Relaxed structures: SrLi2SiTe4

The Si and Li atoms of SrLi2SiTe4 were arranged in different patterns on the sites that they share. All patterns used one cell of 16 atoms with 6 of these sites, and the atoms and the lattice relaxed.

SrLi2SiTe4 (I-42m), relaxed in r2SCAN (VASP):
{"group": "I-42m", "cell": {"a": 7.486, "c": 8.635}, "sites": [["Li", "4d", 0, 0.5, 0.25], ["Si", "2b", 0, 0, 0.5], ["Sr", "2a", 0, 0, 0], ["Te", "8i", 0.1956, 0.1956, 0.6654]]}

SrLi2SiTe4 (I-42m), relaxed in PBEsol (VASP):
{"group": "I-42m", "cell": {"a": 7.432, "c": 8.392}, "sites": [["Li", "4d", 0, 0.5, 0.25], ["Si", "2b", 0, 0, 0.5], ["Sr", "2a", 0, 0, 0], ["Te", "8i", 0.1977, 0.1977, 0.6692]]}

SrLi2SiTe4 (P-421m), unstable to distortion according to a learned potential, relaxed in PBEsol (VASP):
{"group": "P-42_1m", "cell": {"a": 6.675, "c": 11.117}, "sites": [["Li", "2b", 0, 0, 0.5], ["Li", "2c", 0, 0.5, 0.8105], ["Si", "2a", 0, 0, 0], ["Sr", "2c", 0, 0.5, 0.3394], ["Te", "4e", 0.1659, 0.3341, 0.6045], ["Te", "4e", 0.2305, 0.2695, 0.1102]]}
